Relaxed surfaces of ThC (Fm-3m)

Miller indices refer to the conventional cell with roughly a = 5.4 Å. A slab's termination, or an adsorbate's site, needn't be the most stable one. Unless it was free, the lattice is the bulk crystal's, which may come from another functional.

A (100) slab with O added as an adsorbate (C6OTh6), relaxed in RPBE with the first 8 atoms held:
13
Lattice="3.8023 3.8023 0 -3.8023 3.8023 0 0 0 20.9973" pbc="T T F"
Th -1.901 1.901 6.643
Th 1.901 1.901 6.643
C 0 0 6.746
C 0 3.802 6.746
Th 0 0 9.249
C -1.901 1.901 9.249
C 1.901 1.901 9.249
Th 0 3.802 9.249
C 3.708 3.802 11.69
C -0.193 3.802 11.756
Th 1.924 1.931 11.863
Th 1.924 5.673 11.863
O 3.104 3.802 13.001
